Relaxed point defects in GaAl3N4 (Pm)

Each is one defect in a periodic cell, named by the atoms that it adds and removes. Nearby atoms may have rearranged, and its site needn't be the most stable one. Unless it was free, the lattice is the bulk crystal's, which may come from another functional.

Pd in place of one Ga atom (Al24Ga7N32Pd, charge -2, atomic moments summing to 0.8 μB), loosely relaxed in r2SCAN:
64
Lattice="-5.0348 6.2501 -5.4107 -5.0348 -6.2501 -5.4107 -5.0419 6.2501 5.4104" pbc="T T T"
N -8.173 -1.567 -8.108
Al -10.093 1.535 -8.127
N -8.173 1.566 -8.108
N -10.668 4.655 -6.392
Al -7.556 -1.572 -6.32
N -10.711 1.579 -6.337
Al -7.557 1.571 -6.32
Al -12.569 4.696 -6.334
Al -7.607 4.697 -6.332
Ga -5.052 -3.175 -5.422
N -8.114 0 -5.416
Ga -10.073 3.125 -5.407
N -8.125 3.117 -5.406
Ga -5.052 3.175 -5.422
Ga -10.163 6.25 -5.402
N -12.716 6.251 -5.38
N -5.666 -3.135 -3.572
Al -7.571 0 -3.601
N -5.672 -0.001 -3.573
N -10.704 3.135 -3.582
Al -7.563 3.133 -3.606
N -5.666 3.134 -3.572
Al -12.568 6.25 -3.571
Al -7.563 6.249 -3.603
N -10.657 6.25 -3.504
N -5.756 6.249 -3.371
N -8.169 -1.569 -2.727
Al -5.045 -1.573 -2.737
N -3.162 -1.559 -2.747
Al -10.083 1.549 -2.7
N -8.169 1.569 -2.728
Al -5.045 1.572 -2.737
N -3.162 1.557 -2.747
Al -10.077 4.674 -2.694
N -8.193 4.667 -2.705
Al -5.058 4.714 -2.716
Al -10.077 7.825 -2.693
N -8.193 7.832 -2.705
N -10.836 1.688 -1.051
N -10.837 10.811 -1.051
N -5.633 1.595 -0.981
Al -7.534 1.554 -0.924
Al -2.571 1.552 -0.921
N -10.714 4.692 -0.931
Al -7.56 4.681 -0.924
N -5.676 4.67 -0.925
N -10.714 7.807 -0.931
Al -7.56 7.819 -0.924
Pd -9.807 -0.002 -0.154
N -3.135 0 0.001
N -8.118 3.118 -0.011
Ga -5.038 3.125 0.003
N -3.091 3.132 0.005
Ga -10.077 6.25 -0.004
Ga -5.05 6.25 -0.018
N -8.113 6.25 -0.015
N -8.119 9.382 -0.011
Al -7.567 3.12 1.805
N -5.669 3.114 1.829
Al -2.529 3.116 1.804
Al -7.565 6.25 1.798
N -5.668 6.25 1.82
Al -7.568 9.379 1.805
Al -5.048 4.701 2.711

Pd in place of one Ga atom (Al24Ga7N32Pd, atomic moments summing to 2.4 μB), loosely relaxed in r2SCAN:
64
Lattice="-5.0348 6.2501 -5.4107 -5.0348 -6.2501 -5.4107 -5.0419 6.2501 5.4104" pbc="T T T"
N -8.172 -1.562 -8.124
Al -10.071 1.58 -8.103
N -8.172 1.561 -8.124
N -10.685 4.685 -6.371
Al -7.56 -1.56 -6.326
N -10.711 1.569 -6.345
Al -7.56 1.56 -6.325
Al -12.573 4.673 -6.341
Al -7.586 4.677 -6.338
N -8.115 0 -5.414
Ga -10.071 3.128 -5.414
N -8.116 3.117 -5.413
Pd -15.101 6.249 -5.402
N -5.661 -3.126 -3.571
Al -7.561 0 -3.605
N -5.663 0 -3.574
N -10.703 3.136 -3.582
Al -7.562 3.128 -3.606
N -5.661 3.125 -3.571
Al -12.579 6.25 -3.589
N -10.678 6.25 -3.568
Al -7.592 6.25 -3.589
N -5.716 6.249 -3.419
N -8.172 -1.564 -2.719
Al -5.04 -1.56 -2.726
N -3.145 -1.564 -2.73
Al -10.07 1.572 -2.746
N -8.173 1.564 -2.719
Al -5.039 1.56 -2.726
N -3.145 1.563 -2.73
Al -10.08 4.685 -2.712
N -8.186 4.677 -2.709
Al -5.036 4.67 -2.692
Al -10.08 7.815 -2.712
N -8.186 7.822 -2.709
N -5.65 1.565 -0.96
N -10.759 1.683 -1.023
N -10.716 4.702 -0.952
N -10.716 7.797 -0.951
N -10.76 10.816 -1.023
Al -7.538 1.577 -0.93
Al -2.551 1.572 -0.927
Al -7.562 4.688 -0.918
N -5.677 4.68 -0.933
Al -7.562 7.812 -0.918
N -7.956 0 -0.01
Ga -5.04 0 -0.007
N -3.063 0 -0.005
Ga -10.071 3.147 0
N -8.113 3.123 -0.009
Ga -5.036 3.122 -0.003
N -3.081 3.132 -0.002
Ga -10.073 6.25 -0.003
N -8.112 6.25 -0.007
Ga -5.041 6.249 -0.005
Ga -10.071 9.352 0
N -8.113 9.376 -0.009
Al -7.565 3.122 1.803
N -5.668 3.114 1.829
Al -2.528 3.121 1.805
Al -7.564 6.25 1.804
N -5.662 6.25 1.84
Al -7.565 9.377 1.802
Al -5.035 4.678 2.665

Pd in place of one Ga atom (Al24Ga7N32Pd, charge +2, atomic moments summing to 0.8 μB), loosely relaxed in r2SCAN:
64
Lattice="-5.0348 6.2501 -5.4107 -5.0348 -6.2501 -5.4107 -5.0419 6.2501 5.4104" pbc="T T T"
N -8.165 -1.571 -8.118
Al -10.042 1.618 -8.075
N -8.165 1.572 -8.118
Al -12.618 4.66 -6.353
Al -7.606 4.662 -6.357
Al -7.565 -1.561 -6.32
N -10.713 1.571 -6.346
Al -7.565 1.562 -6.32
N -10.715 4.715 -6.348
N -8.114 0 -5.42
Ga -10.082 3.135 -5.41
N -8.116 3.128 -5.417
Ga -10.054 6.25 -5.409
Pd -5.212 6.25 -5.386
N -13.236 6.251 -5.409
N -8.007 6.25 -5.408
N -5.663 -3.129 -3.57
Al -7.548 0.001 -3.62
N -5.659 0 -3.582
N -10.703 3.128 -3.573
Al -7.563 3.135 -3.609
N -5.662 3.13 -3.57
Al -12.622 6.25 -3.562
N -10.706 6.25 -3.595
Al -7.604 6.251 -3.551
N -5.668 6.251 -3.421
Al -10.042 1.559 -2.799
N -8.164 -1.561 -2.731
Al -5.054 -1.55 -2.72
N -3.152 -1.561 -2.725
N -8.164 1.562 -2.73
Al -5.054 1.551 -2.72
N -3.152 1.562 -2.725
Al -5.007 4.633 -2.664
Al -10.087 4.684 -2.72
N -8.189 4.682 -2.708
Al -10.086 7.817 -2.72
N -8.189 7.82 -2.708
N -10.717 1.624 -1.025
N -10.717 4.685 -0.955
N -10.717 7.816 -0.955
N -10.716 10.877 -1.025
N -5.679 1.535 -0.937
Al -7.583 1.591 -0.942
Al -2.571 1.589 -0.946
Al -7.565 4.692 -0.916
N -5.679 4.679 -0.935
Al -7.565 7.809 -0.916
N -8.113 3.125 -0.005
Ga -5.048 3.116 0
N -3.082 3.123 -0.007
Ga -10.047 3.171 0.027
Ga -10.067 6.25 0.001
N -8.117 6.251 -0.009
Ga -5.038 6.25 -0.013
Ga -10.047 9.329 0.027
N -8.113 9.376 -0.005
Al -7.563 3.129 1.806
N -5.667 3.124 1.839
Al -2.529 3.116 1.802
Al -7.571 6.251 1.798
N -5.668 6.251 1.829
Al -7.563 9.372 1.806
Al -5.006 4.692 2.612

Ni in place of one Ga atom (Al24Ga7N32Ni, charge -1, atomic moments summing to 1.8 μB), loosely relaxed in r2SCAN:
64
Lattice="-5.0348 6.2501 -5.4107 -5.0348 -6.2501 -5.4107 -5.0419 6.2501 5.4104" pbc="T T T"
N -8.172 -1.563 -8.124
Al -10.08 1.554 -8.116
N -8.173 1.564 -8.124
N -10.704 4.687 -6.371
Al -7.555 -1.566 -6.333
N -10.708 1.574 -6.344
Al -7.555 1.565 -6.333
Al -12.608 4.705 -6.328
Al -7.534 4.693 -6.334
N -8.109 0 -5.421
Ga -10.07 3.135 -5.416
N -8.106 3.127 -5.419
Ni -5.057 6.25 -5.37
N -5.658 -3.128 -3.569
Al -7.561 0 -3.608
N -5.659 0 -3.575
N -10.698 3.131 -3.58
Al -7.56 3.127 -3.607
N -5.66 3.127 -3.569
N -10.697 6.249 -3.57
Al -7.549 6.249 -3.594
Al -12.614 6.25 -3.626
N -5.685 6.249 -3.462
N -8.171 -1.563 -2.727
Al -5.04 -1.565 -2.721
N -3.14 -1.563 -2.724
Al -10.076 1.56 -2.712
N -8.171 1.563 -2.727
Al -5.04 1.564 -2.721
N -3.14 1.561 -2.724
Al -10.082 4.687 -2.716
N -8.183 4.68 -2.712
Al -5.045 4.694 -2.705
Al -10.082 7.812 -2.716
N -8.183 7.82 -2.712
N -10.716 1.594 -0.992
N -5.67 1.562 -0.96
N -10.711 4.693 -0.95
N -10.711 7.807 -0.951
N -10.715 10.906 -0.991
Al -7.573 1.544 -0.917
Al -2.5 1.557 -0.923
Al -7.562 4.681 -0.918
N -5.674 4.675 -0.933
Al -7.561 7.819 -0.918
N -8.069 0 -0.013
Ga -5.04 0 -0.008
N -3.071 0 -0.002
Ga -10.081 3.102 -0.013
N -8.113 3.121 -0.008
Ga -5.035 3.114 -0.005
N -3.071 3.123 -0.007
Ga -10.074 6.25 -0.007
Ga -5.042 6.249 -0.008
N -8.109 6.25 -0.008
Ga -10.081 9.397 -0.013
N -8.113 9.379 -0.008
Al -7.563 3.121 1.803
N -5.662 3.118 1.831
Al -2.524 3.122 1.804
Al -7.56 6.249 1.804
N -5.661 6.25 1.832
Al -7.564 9.378 1.803
Al -5.041 4.69 2.699

Ni in place of one Ga atom (Al24Ga7N32Ni, charge +1, atomic moments summing to 1.7 μB), relaxed in r2SCAN:
64
Lattice="-5.0348 6.2501 -5.4107 -5.0348 -6.2501 -5.4107 -5.0419 6.2501 5.4104" pbc="T T T"
N -8.169 -1.567 -8.124
Al -10.06 1.574 -8.126
N -8.169 1.566 -8.125
N -10.706 1.56 -6.369
N -10.716 4.69 -6.356
Al -7.561 -1.568 -6.329
Al -7.562 1.567 -6.329
Al -12.602 4.681 -6.339
Al -7.593 4.704 -6.327
Ga -5.014 -3.132 -5.386
Ga -10.067 0 -5.427
N -8.102 0 -5.42
Ga -10.074 3.123 -5.416
N -8.103 3.132 -5.419
Ga -5.015 3.131 -5.386
Ga -10.087 6.249 -5.407
N -8.13 6.249 -5.41
N -5.66 -3.126 -3.568
Al -7.551 0 -3.611
N -5.654 0 -3.573
N -10.695 3.115 -3.562
Al -7.561 3.129 -3.606
N -5.66 3.125 -3.568
Al -12.612 6.25 -3.589
Al -7.575 6.25 -3.611
N -5.652 6.25 -3.597
N -10.709 6.25 -3.565
N -8.171 -1.562 -2.722
Al -5.04 -1.559 -2.711
N -3.135 -1.56 -2.715
Al -10.059 1.542 -2.745
N -8.171 1.561 -2.722
Al -5.04 1.558 -2.711
N -3.135 1.56 -2.715
Al -10.074 4.685 -2.721
N -8.173 4.688 -2.717
Al -5.025 4.674 -2.714
Al -10.073 7.815 -2.721
N -8.173 7.811 -2.718
N -10.708 4.665 -0.952
N -5.671 4.689 -0.958
N -10.708 7.834 -0.952
N -10.706 1.498 -0.943
Al -2.557 1.544 -0.915
Al -7.567 1.57 -0.929
N -5.68 1.559 -0.945
Al -7.56 4.691 -0.923
Al -7.56 7.809 -0.923
N -10.706 11.002 -0.944
N -8.146 0.001 -0.002
Ni -0.004 -0.001 -0.001
N -8.111 3.123 -0.005
Ga -5.039 3.126 -0.005
N -3.068 3.118 -0.008
Ga -10.069 6.25 0.002
N -8.116 6.25 -0.009
N -8.111 9.377 -0.005
Al -7.561 3.127 1.811
N -5.659 3.135 1.85
Al -2.526 3.121 1.805
Al -7.566 6.25 1.799
N -5.665 6.25 1.824
Al -7.561 9.372 1.81
Al -5.024 4.707 2.666

Ni in place of one Ga atom (Al24Ga7N32Ni, charge +3), relaxed in r2SCAN:
64
Lattice="-5.0348 6.2501 -5.4107 -5.0348 -6.2501 -5.4107 -5.0419 6.2501 5.4104" pbc="T T T"
N -8.165 -1.572 -8.126
Al -10.035 1.617 -8.127
N -8.165 1.572 -8.126
N -10.703 1.549 -6.381
Al -12.621 4.637 -6.357
Al -7.563 -1.565 -6.324
Al -7.562 1.565 -6.324
N -10.738 4.697 -6.344
Al -7.611 4.699 -6.32
Ga -4.995 -3.077 -5.368
Ga -10.057 0 -5.428
N -8.102 0 -5.419
Ga -10.074 3.124 -5.419
N -8.106 3.131 -5.419
Ga -10.083 6.249 -5.41
N -5.617 6.251 -3.661
N -5.662 -3.115 -3.571
Al -7.542 0 -3.616
N -5.649 0 -3.574
N -10.692 3.105 -3.558
Al -7.561 3.128 -3.609
N -5.66 3.115 -3.571
N -10.726 6.25 -3.584
Al -7.611 6.25 -3.618
Al -12.621 6.25 -3.548
Al -10.038 1.538 -2.771
N -8.167 -1.561 -2.725
N -3.131 -1.56 -2.703
Al -5.041 -1.548 -2.704
Al -5.041 1.547 -2.703
N -8.168 1.561 -2.725
N -3.13 1.56 -2.702
Al -5 4.634 -2.716
Al -10.073 4.686 -2.729
N -8.167 4.692 -2.724
Al -10.073 7.814 -2.729
N -8.168 7.808 -2.724
N -10.709 4.671 -0.96
N -5.668 4.7 -0.97
N -10.708 7.828 -0.96
N -10.66 1.488 -0.894
N -5.703 1.55 -0.932
Al -2.576 1.55 -0.908
Al -7.587 1.612 -0.947
Al -7.56 4.704 -0.927
Al -7.561 7.795 -0.927
N -10.658 11.013 -0.895
N -8.266 0 -0.008
N -3.089 -0.001 -0.004
Ni -0.044 -0.001 -0.008
N -8.108 3.139 0
Ga -5.04 3.126 -0.009
N -3.072 3.119 -0.009
Ga -10.064 6.249 0.005
N -8.116 6.25 -0.004
Ga -10.036 9.326 0.042
N -8.108 9.361 0
Al -7.555 3.137 1.815
Al -2.527 3.121 1.801
Al -7.571 6.25 1.804
N -5.669 6.249 1.832
Al -7.555 9.363 1.815
N -5.657 3.144 1.853
Al -5.002 4.71 2.639

Ni in place of one Ga atom (Al24Ga7N32Ni, charge -3), loosely relaxed in r2SCAN:
64
Lattice="-5.0348 6.2501 -5.4107 -5.0348 -6.2501 -5.4107 -5.0419 6.2501 5.4104" pbc="T T T"
Ni -9.771 0.021 -10.374
Al -10.061 1.513 -8.217
N -8.143 -1.598 -8.077
N -8.141 1.597 -8.074
N -10.694 1.576 -6.38
N -10.694 4.662 -6.379
Al -7.538 -1.582 -6.305
Al -7.539 1.58 -6.303
Al -12.6 4.689 -6.336
Al -7.524 4.713 -6.312
Ga -5.031 -3.235 -5.401
N -8.104 -0.001 -5.407
Ga -10.068 3.12 -5.422
N -8.113 3.136 -5.399
Ga -5.034 3.225 -5.406
Ga -10.159 6.25 -5.404
Al -12.728 6.251 -3.657
N -5.678 -3.113 -3.556
Al -7.57 0 -3.589
N -5.666 0 -3.56
N -10.705 3.118 -3.585
Al -7.573 3.137 -3.595
N -5.677 3.114 -3.559
Al -7.647 6.249 -3.597
N -10.739 6.248 -3.535
N -5.868 6.249 -3.375
Al -5.028 4.737 -2.803
N -8.185 -1.57 -2.729
Al -5.038 -1.57 -2.717
N -3.146 -1.55 -2.724
N -3.146 1.549 -2.725
Al -10.094 1.55 -2.678
N -8.185 1.57 -2.729
Al -5.038 1.57 -2.718
Al -10.131 4.677 -2.693
N -8.241 4.665 -2.698
Al -10.132 7.819 -2.694
N -8.242 7.835 -2.699
N -10.749 1.592 -0.992
N -5.659 1.588 -0.97
N -5.66 4.674 -0.967
N -10.747 10.901 -0.993
Al -2.491 1.538 -0.903
Al -7.565 1.561 -0.925
N -10.7 4.678 -0.908
Al -7.55 4.686 -0.934
N -10.701 7.816 -0.909
Al -7.55 7.814 -0.935
N -7.884 0 -0.083
N -3.149 0 -0.002
N -8.096 3.137 -0.004
Ga -5.034 3.129 -0.011
N -3.079 3.114 0.013
Ga -10.071 6.248 0.002
N -8.099 6.25 -0.012
Ga -5.043 6.25 -0.037
N -8.098 9.363 -0.005
Al -7.562 3.128 1.815
N -5.67 3.131 1.825
Al -2.539 3.113 1.816
Al -7.556 6.249 1.803
N -5.659 6.25 1.816
Al -7.563 9.371 1.814
Al -5.059 4.699 2.732

Ni in place of one Ga atom (Al24Ga7N32Ni, charge -2, atomic moments summing to 1 μB), loosely relaxed in r2SCAN:
64
Lattice="-5.0348 6.2501 -5.4107 -5.0348 -6.2501 -5.4107 -5.0419 6.2501 5.4104" pbc="T T T"
N -8.16 -1.563 -8.12
Al -10.082 1.569 -8.142
N -8.169 1.575 -8.127
N -10.705 1.588 -6.358
N -10.702 4.685 -6.384
Al -7.549 -1.564 -6.334
Al -7.547 1.576 -6.336
Al -12.611 4.712 -6.326
Al -7.543 4.702 -6.348
N -8.108 0.007 -5.427
Ga -10.073 3.14 -5.419
N -8.114 3.133 -5.423
Ni -4.953 6.064 -5.261
N -5.667 -3.111 -3.579
Al -7.569 0.007 -3.609
N -5.666 0.006 -3.58
Al -12.597 3.132 -3.613
N -10.698 3.136 -3.585
Al -7.569 3.132 -3.612
N -5.677 3.118 -3.571
Al -12.617 6.252 -3.635
N -10.692 6.257 -3.559
Al -7.558 6.266 -3.609
N -5.726 6.289 -3.431
Al -5.039 4.72 -2.782
N -8.177 -1.559 -2.734
Al -5.047 -1.558 -2.731
N -3.153 -1.553 -2.744
Al -10.091 1.557 -2.694
N -8.181 1.568 -2.733
Al -5.043 1.571 -2.729
N -3.147 1.563 -2.735
Al -10.088 4.691 -2.712
N -8.192 4.688 -2.723
Al -10.093 7.828 -2.713
N -8.199 7.834 -2.717
N -10.755 10.873 -1.051
N -10.738 1.609 -0.998
N -5.67 1.571 -0.974
N -5.665 4.68 -0.971
Al -7.579 1.548 -0.921
Al -2.486 1.556 -0.924
N -10.707 4.701 -0.945
Al -7.553 4.687 -0.938
N -10.706 7.82 -0.943
Al -7.557 7.824 -0.932
N -7.981 0.005 -0.016
Ga -5.065 0.005 -0.011
N -3.097 0.003 -0.011
Ga -10.089 3.072 -0.027
N -8.113 3.133 -0.021
Ga -5.037 3.124 -0.028
N -3.079 3.128 -0.012
Ga -10.074 6.259 -0.014
N -8.105 6.254 -0.023
Ga -5.044 6.255 -0.036
N -8.102 9.374 -0.016
Ga -10.075 9.459 -0.01
Al -7.567 3.129 1.788
N -5.669 3.123 1.805
Al -2.53 3.129 1.797
Al -7.561 6.256 1.792
N -5.664 6.257 1.807
Al -5.051 4.696 2.682

Ni in place of one Ga atom (Al24Ga7N32Ni, atomic moments summing to 2.6 μB), relaxed in r2SCAN:
64
Lattice="-5.0348 6.2501 -5.4107 -5.0348 -6.2501 -5.4107 -5.0419 6.2501 5.4104" pbc="T T T"
N -8.172 -1.565 -8.126
Al -10.071 1.566 -8.132
N -8.172 1.564 -8.126
N -10.706 1.562 -6.365
N -10.712 4.69 -6.361
Al -7.557 -1.564 -6.33
Al -7.557 1.564 -6.33
Al -12.606 4.687 -6.33
Al -7.558 4.693 -6.325
Ga -10.071 -0.001 -5.419
N -8.107 0 -5.418
Ga -10.073 3.126 -5.417
N -8.108 3.126 -5.417
N -5.66 -3.123 -3.57
Al -7.557 0 -3.606
N -5.657 -0.001 -3.571
N -10.697 3.122 -3.569
Al -7.562 3.124 -3.605
N -5.66 3.122 -3.57
Al -12.611 6.25 -3.605
N -10.704 6.25 -3.572
Al -7.56 6.25 -3.611
N -5.658 6.25 -3.57
N -8.175 -1.562 -2.719
Al -5.04 -1.562 -2.714
N -3.136 -1.562 -2.714
Al -10.072 1.556 -2.72
N -8.175 1.561 -2.719
Al -5.04 1.561 -2.714
N -3.136 1.561 -2.714
Al -10.078 4.688 -2.717
N -8.175 4.687 -2.718
Al -5.036 4.683 -2.721
Al -10.078 7.812 -2.717
N -8.176 7.812 -2.717
N -5.677 1.559 -0.95
N -10.71 4.685 -0.952
N -5.672 4.687 -0.954
N -10.71 7.814 -0.952
N -10.706 1.561 -0.95
Al -7.571 1.563 -0.92
Al -2.523 1.557 -0.914
Al -7.561 4.689 -0.921
Al -7.561 7.811 -0.921
N -10.706 10.939 -0.95
N -8.118 0 -0.007
Ga -5.042 0 -0.003
N -3.081 0 -0.005
Ga -10.071 3.123 0.002
N -8.111 3.127 -0.005
Ga -5.038 3.123 -0.006
N -3.073 3.124 -0.006
Ga -10.074 6.25 -0.004
N -8.111 6.25 -0.006
Ga -10.071 9.376 0.001
N -8.111 9.372 -0.005
Al -7.563 3.126 1.808
N -5.662 3.127 1.842
Al -2.527 3.125 1.806
Al -7.564 6.25 1.806
N -5.663 6.25 1.836
Al -7.563 9.373 1.808
Al -5.037 4.694 2.691
Ni -5.043 6.25 5.405

Ni in place of one Ga atom (Al24Ga7N32Ni, charge +2, atomic moments summing to 0.9 μB), relaxed in r2SCAN:
64
Lattice="-5.0348 6.2501 -5.4107 -5.0348 -6.2501 -5.4107 -5.0419 6.2501 5.4104" pbc="T T T"
N -8.16 -1.569 -8.127
Al -10.037 1.608 -8.128
N -8.161 1.579 -8.125
N -10.705 1.559 -6.385
Al -12.623 4.659 -6.352
N -10.736 4.702 -6.357
Al -7.559 -1.566 -6.331
Al -7.557 1.574 -6.33
Al -7.603 4.708 -6.341
Ga -10.061 0.003 -5.437
N -8.101 0.004 -5.429
Ga -10.077 3.129 -5.424
N -8.105 3.14 -5.427
N -13.255 6.254 -5.386
N -5.663 -3.118 -3.578
Al -7.551 0.004 -3.621
N -5.658 0.003 -3.583
N -10.694 3.116 -3.57
Al -7.563 3.133 -3.614
N -5.662 3.126 -3.578
Al -12.612 6.255 -3.558
N -10.716 6.253 -3.577
Al -7.586 6.255 -3.63
N -5.593 6.255 -3.635
Al -10.058 1.544 -2.77
N -8.176 -1.556 -2.728
N -3.141 -1.556 -2.721
Al -5.048 -1.548 -2.717
N -8.176 1.564 -2.728
Al -5.048 1.556 -2.718
N -3.14 1.563 -2.72
Al -10.071 4.688 -2.731
N -8.165 4.698 -2.731
Al -5.002 4.651 -2.718
Al -10.072 7.819 -2.732
N -8.166 7.81 -2.73
N -10.706 4.669 -0.962
N -5.67 4.697 -0.974
N -10.705 7.838 -0.963
N -10.695 1.487 -0.94
Al -2.569 1.549 -0.928
Al -7.589 1.598 -0.941
N -5.701 1.552 -0.946
Al -7.561 4.701 -0.933
Al -7.561 7.806 -0.932
N -10.693 11.021 -0.942
Ga -5.051 0.003 0
N -3.093 0.002 -0.012
Ni -0.028 0.003 -0.008
Ga -10.053 3.139 0.022
N -8.115 3.136 -0.009
Ga -5.043 3.127 -0.014
N -3.072 3.118 -0.017
Ga -10.067 6.253 -0.004
N -8.117 6.254 -0.017
Ga -10.053 9.368 0.022
N -8.114 9.372 -0.009
Al -7.558 3.138 1.805
N -5.658 3.141 1.84
Al -2.529 3.124 1.796
Al -7.573 6.254 1.79
N -5.671 6.254 1.812
Al -7.559 9.37 1.805
Al -5.023 4.714 2.639

Co in place of one Ga atom (Al24CoGa7N32, atomic moments summing to 3.6 μB), loosely relaxed in r2SCAN:
64
Lattice="-5.0348 6.2501 -5.4107 -5.0348 -6.2501 -5.4107 -5.0419 6.2501 5.4104" pbc="T T T"
N -8.179 -1.565 -8.126
Al -10.068 1.572 -8.123
N -8.168 1.562 -8.129
N -10.705 1.566 -6.359
N -10.702 4.686 -6.361
Al -7.56 -1.561 -6.331
Al -7.556 1.562 -6.332
Al -12.592 4.678 -6.336
Al -7.542 4.692 -6.326
Ga -10.072 0.001 -5.416
N -8.109 0.001 -5.417
Ga -10.068 3.126 -5.411
N -8.102 3.127 -5.419
N -5.657 -3.12 -3.569
Al -7.559 0.002 -3.605
N -5.658 -0.001 -3.57
N -10.7 3.121 -3.565
Al -7.563 3.125 -3.604
N -5.662 3.125 -3.567
Al -12.613 6.243 -3.61
N -10.705 6.249 -3.575
Al -7.569 6.248 -3.608
N -5.671 6.27 -3.566
N -8.171 -1.564 -2.721
Al -5.033 -1.56 -2.713
N -3.129 -1.563 -2.712
Al -10.081 1.559 -2.704
N -8.182 1.562 -2.72
Al -5.044 1.562 -2.713
N -3.141 1.561 -2.716
Al -10.082 4.688 -2.716
N -8.18 4.685 -2.715
Al -5.045 4.695 -2.726
Al -10.078 7.81 -2.72
N -8.176 7.814 -2.717
N -5.68 1.559 -0.95
N -10.713 4.692 -0.953
N -5.673 4.691 -0.956
N -10.709 7.809 -0.955
N -10.683 10.926 -0.957
N -10.72 1.572 -0.931
Al -7.574 1.556 -0.923
Al -2.533 1.559 -0.917
Al -7.561 4.687 -0.92
Al -7.559 7.809 -0.921
N -8.116 -0.015 -0.016
Ga -5.04 -0.001 -0.005
N -3.078 -0.004 -0.007
Co -0.005 -0.004 -0.005
Ga -10.069 3.135 0.001
N -8.108 3.123 -0.007
Ga -5.04 3.125 -0.012
N -3.075 3.126 -0.007
N -8.111 6.249 -0.005
Ga -10.074 6.25 -0.003
Ga -10.07 9.365 0.004
N -8.11 9.37 -0.006
Al -7.56 3.125 1.805
N -5.659 3.124 1.836
Al -2.524 3.124 1.804
Al -7.564 6.251 1.806
N -5.663 6.254 1.84
Al -7.566 9.374 1.808
Al -5.035 4.691 2.68

Co in place of one Ga atom (Al24CoGa7N32, charge +2), relaxed in r2SCAN:
64
Lattice="-5.0348 6.2501 -5.4107 -5.0348 -6.2501 -5.4107 -5.0419 6.2501 5.4104" pbc="T T T"
N -8.162 -1.58 -8.115
Al -10.041 1.595 -8.123
N -8.163 1.562 -8.115
N -10.698 1.54 -6.375
Al -7.553 -1.577 -6.314
Al -7.553 1.557 -6.314
Al -12.615 4.641 -6.34
N -10.732 4.686 -6.336
Al -7.595 4.694 -6.307
Ga -4.998 -3.102 -5.363
Ga -10.056 -0.01 -5.417
N -8.096 -0.01 -5.409
Ga -10.073 3.111 -5.407
N -8.099 3.124 -5.409
Ga -4.996 3.082 -5.364
N -13.295 6.241 -5.409
Ga -10.086 6.24 -5.398
N -8.129 6.24 -5.405
Co -5.05 6.239 -5.41
N -5.614 6.242 -3.682
N -5.656 -3.124 -3.557
Al -7.539 -0.009 -3.603
N -5.644 -0.01 -3.561
Al -7.556 3.118 -3.598
N -5.655 3.106 -3.558
Al -12.618 6.241 -3.55
N -10.721 6.241 -3.567
Al -7.599 6.241 -3.613
N -10.685 3.095 -3.544
N -8.166 -1.571 -2.712
Al -5.038 -1.56 -2.693
N -3.124 -1.569 -2.69
Al -10.043 1.528 -2.742
Al -5.037 1.541 -2.693
N -8.166 1.552 -2.712
N -3.123 1.55 -2.69
Al -5.005 4.637 -2.713
Al -10.072 4.676 -2.712
N -8.162 4.685 -2.713
Al -10.072 7.806 -2.712
N -8.163 7.796 -2.713
N -5.663 4.69 -0.966
N -10.657 1.456 -0.873
N -5.697 1.544 -0.925
Al -2.559 1.538 -0.895
Al -7.581 1.591 -0.928
N -10.701 4.658 -0.945
Al -7.553 4.692 -0.914
N -10.702 7.823 -0.945
Al -7.553 7.79 -0.914
N -10.656 11.025 -0.873
N -8.102 3.128 0.01
Ga -5.039 3.12 0.002
N -3.066 3.107 0.002
Ga -10.065 6.241 0.01
N -8.11 6.241 0.006
N -8.1 9.355 0.011
Al -7.549 3.126 1.825
Al -2.522 3.113 1.813
Al -7.563 6.24 1.814
N -5.661 6.241 1.841
Al -7.549 9.355 1.826
N -5.651 3.136 1.867
Al -5.008 4.703 2.667

Co in place of one Ga atom (Al24CoGa7N32, charge -2, atomic moments summing to 1.9 μB), loosely relaxed in r2SCAN:
64
Lattice="-5.0348 6.2501 -5.4107 -5.0348 -6.2501 -5.4107 -5.0419 6.2501 5.4104" pbc="T T T"
Al -10.093 1.531 -8.155
N -8.174 -1.568 -8.115
N -8.174 1.567 -8.114
N -10.711 1.571 -6.357
N -10.693 4.668 -6.382
Al -7.556 -1.572 -6.326
Al -7.556 1.571 -6.326
Al -12.591 4.688 -6.331
Al -7.545 4.707 -6.323
Ga -5.051 -3.188 -5.428
N -8.112 -0.001 -5.416
Ga -5.039 0 -5.415
Ga -10.072 3.125 -5.418
N -8.118 3.124 -5.412
Ga -5.052 3.187 -5.428
Co -14.813 6.25 -5.376
N -5.667 -3.125 -3.57
Al -7.573 0 -3.598
N -5.67 -0.001 -3.568
N -10.706 3.131 -3.582
Al -7.567 3.13 -3.607
N -5.668 3.124 -3.57
Al -12.609 6.25 -3.609
Al -7.556 6.25 -3.617
N -10.69 6.25 -3.54
N -5.729 6.249 -3.476
N -8.182 -1.567 -2.724
Al -5.041 -1.571 -2.726
N -3.15 -1.559 -2.73
Al -10.096 1.557 -2.689
N -8.182 1.567 -2.724
Al -5.041 1.57 -2.726
N -3.15 1.558 -2.731
Al -10.088 4.682 -2.704
N -8.196 4.676 -2.711
Al -5.058 4.718 -2.745
Al -10.087 7.817 -2.704
N -8.195 7.823 -2.711
N -10.76 1.599 -0.992
N -5.658 1.582 -0.971
N -10.761 10.899 -0.991
Al -2.51 1.543 -0.913
Al -7.556 1.562 -0.921
N -10.713 4.69 -0.939
Al -7.563 4.685 -0.925
N -5.676 4.679 -0.946
N -10.713 7.809 -0.939
Al -7.563 7.815 -0.925
N -7.864 0 -0.01
Ga -5.089 -0.001 -0.002
N -3.125 0 -0.004
N -8.114 3.129 -0.009
Ga -5.037 3.124 -0.007
N -3.083 3.125 -0.001
N -8.114 6.25 -0.01
Ga -5.047 6.25 -0.016
N -8.115 9.371 -0.009
Al -7.569 3.123 1.805
N -5.671 3.119 1.83
Al -2.531 3.12 1.804
Al -7.564 6.25 1.803
N -5.665 6.25 1.825
Al -7.57 9.376 1.805
Al -5.062 4.694 2.723
